Cd2Al2SiGeN6 (P1)

This crystal was built from CaAlSiN3 (P21; itself a constructed crystal) by replacing Ca by Cd, then replacing 50% of the Si by Ge in an ordered pattern.

We optimised the atoms and lattice with plane-wave HSE06 in our DFT code. For comparison we relaxed it with r2SCAN (our DFT code) and the machine-learned potential SevenNet-l3i5.

Computing times, on virtual CPUs of a shared AMD EPYC server
Method | k-points | One run
HSE06 (our DFT code) | 4×4×4 | 73 s on 2 CPUs
r2SCAN (our DFT code) | 6×5×6 | 2.5 min on 1 CPU
mBJ (VASP) | 6×5×6 | not given
LMBJ (VASP) | 6×5×6 | not given
M11 (VASP) | 3×3×3 | not given
SevenNet-l3i5 | n/a | under 1 s on 1 CPU
One run is the wall time to compute the 12-atom cell from scratch, at fixed geometry with those k-points, plus any analysis of its bands, orbitals and charges, which differs between methods. Semilocal runs correct the energies, forces and stresses of HSE06 (our DFT code) for a coarse k-mesh, and a single run's time leaves them out.

data_Cd2Al2SiGeN6
_symmetry_space_group_name_H-M 'P1'
_symmetry_Int_Tables_number 1
_cell_length_a 5.122
_cell_length_b 5.614
_cell_length_c 5.616
_cell_angle_alpha 119.83
_cell_angle_beta 90.06
_cell_angle_gamma 90.05
loop_
_atom_site_label
_atom_site_fract_x
_atom_site_fract_y
_atom_site_fract_z
N1 0.3923 0.3918 0.5546
N2 0.8936 0.6051 0.4272
N3 0.9571 0.9823 0.2244
N4 0.4585 0.0058 0.782
N5 0.8905 0.4037 0.8513
N6 0.368 0.6112 0.1608
Al1 0.0291 0.3382 0.506
Al2 0.53 0.6615 0.4874
Ge1 0.525 0.3475 0.8345
Si1 0.0239 0.6575 0.1696
Cd1 0.519 0.0043 0.1746
Cd2 0.0177 0.9912 0.8276

Property | HSE06 | r2SCAN | SevenNet-l3i5
Band gap (eV) | 3.08 | 2.26 | n/a
Formation energy (eV/atom) | −0.708 | −0.824 | −0.679
Volume per atom (Å³) | 11.67 | 11.72 | 12.05
Bulk modulus (GPa) | n/a | n/a | 168
Harmonic-mean electron mass (m_e) | n/a | 0.292 | n/a
Harmonic-mean hole mass (m_e) | n/a | 1.52 | n/a

In HSE06 the gap is indirect. M11 typically makes a semiconductor's gap 4.2 eV too wide. The hybrid M11 in the program VASP disagrees on the band gap, giving 8.50 eV.

At 0 K, HSE06 finds no imaginary vibration at the zone centre.